Relaxed structures from a DFT study of O on Se's site next to interstitial H in WSe2 (P63/mmc); 2H polytype, at the measured lattice

They can include metastable forms, forms that only their symmetry keeps from distorting, and reference structures, such as a clean host or a free molecule. Many lattices were held, and may come from another functional. Learned potentials proposed many of the starting structures, and made any amorphous part.

A supercell with the defect (1 H, 1 O, 79 Se and 40 W atoms, charge +1), relaxed in r2SCAN:
121
Lattice="6.564 -11.3692 0 3.282 0 12.96 -11.487 -8.5269 0" pbc="T T T"
Se -3.281 -18.948 1.57
Se -4.922 -16.107 1.569
Se -1.641 -16.107 1.568
Se -6.557 -13.259 1.572
Se -3.289 -13.259 1.57
Se 0.002 -13.262 1.568
Se 3.284 -13.262 1.571
Se -8.204 -10.421 1.571
Se -4.923 -10.429 1.572
Se -1.639 -10.42 1.567
Se 1.643 -10.422 1.57
Se 4.924 -10.422 1.572
Se -6.564 -7.578 1.569
Se -3.28 -7.577 1.569
Se 0.001 -7.577 1.571
Se 3.282 -7.58 1.57
Se -4.921 -4.737 1.569
Se -1.639 -4.736 1.572
Se 1.642 -4.736 1.572
Se 0 -1.896 1.572
W -4.921 -18 3.239
W -1.639 -18 3.239
W -6.562 -15.157 3.236
W -3.283 -15.157 3.236
W 0.001 -15.158 3.235
W -8.203 -12.314 3.239
W -4.921 -12.315 3.249
W -1.641 -12.314 3.235
W 1.643 -12.315 3.238
W 4.925 -12.315 3.242
W -9.845 -9.473 3.238
W -6.564 -9.473 3.238
W -3.281 -9.473 3.235
W 0 -9.474 3.237
W 3.284 -9.474 3.239
W -4.922 -6.631 3.238
W -1.64 -6.63 3.239
W 1.643 -6.63 3.24
W -3.282 -3.789 3.239
W 0.002 -3.789 3.241
Se -3.28 -18.947 4.909
Se -4.923 -16.105 4.906
Se -1.64 -16.103 4.905
Se -6.565 -13.264 4.91
Se -3.278 -13.264 4.906
Se 0.002 -13.262 4.902
Se 3.283 -13.263 4.908
Se -8.205 -10.42 4.908
Se -4.922 -10.415 4.909
Se -1.641 -10.419 4.904
Se 1.641 -10.421 4.908
Se 4.925 -10.42 4.91
Se -6.562 -7.578 4.907
Se -3.28 -7.578 4.905
Se 0.001 -7.578 4.908
Se 3.285 -7.576 4.907
Se -4.924 -4.736 4.907
Se -1.641 -4.736 4.909
Se 1.644 -4.735 4.91
Se 0.002 -1.892 4.91
Se -3.291 -15.152 8.044
Se 0.017 -15.153 8.044
Se -4.918 -12.333 8.044
Se -1.637 -12.318 7.976
Se 1.64 -12.333 8.046
Se -3.266 -9.468 8.044
Se -0.01 -9.47 8.046
Se -1.635 -17.999 8.059
Se 3.287 -15.16 8.068
Se 4.918 -12.321 8.068
Se -6.559 -9.476 8.058
Se 3.279 -9.479 8.062
Se 6.565 -9.472 8.065
Se -4.911 -6.629 8.067
Se -1.64 -6.634 8.071
Se 1.634 -6.637 8.069
Se 4.922 -6.635 8.067
Se 0.003 -3.793 8.07
Se 3.288 -3.798 8.067
Se 1.643 -0.949 8.065
W -1.637 -16.084 9.715
W 1.639 -16.098 9.735
W -0.027 -13.251 9.682
W 3.269 -13.264 9.737
W -3.249 -13.247 9.68
W -1.639 -10.457 9.681
W -4.899 -10.434 9.714
W 1.622 -10.436 9.719
W 4.92 -10.423 9.733
W 8.209 -10.418 9.731
W -6.555 -7.577 9.728
W -3.275 -7.592 9.738
W -0.006 -7.595 9.738
W 3.277 -7.584 9.734
W 6.573 -7.57 9.733
W -1.639 -4.74 9.741
W 1.643 -4.743 9.738
W 4.939 -4.738 9.736
W -0.001 -1.894 9.736
W 3.288 -1.899 9.73
O -1.638 -12.318 10.834
Se -1.634 -17.985 11.39
Se 3.28 -15.157 11.407
Se -3.254 -15.115 11.386
Se -0.021 -15.117 11.388
Se -4.867 -12.32 11.386
Se 1.59 -12.322 11.389
Se 4.917 -12.316 11.404
Se -6.544 -9.48 11.389
Se -3.252 -9.519 11.388
Se -0.028 -9.521 11.389
Se 3.266 -9.484 11.396
Se 6.567 -9.469 11.399
Se -4.92 -6.633 11.401
Se -1.641 -6.641 11.409
Se 1.638 -6.642 11.405
Se 4.927 -6.634 11.402
Se 0.004 -3.789 11.407
Se 3.293 -3.792 11.401
Se 1.649 -0.945 11.4
H -1.639 -12.319 11.807
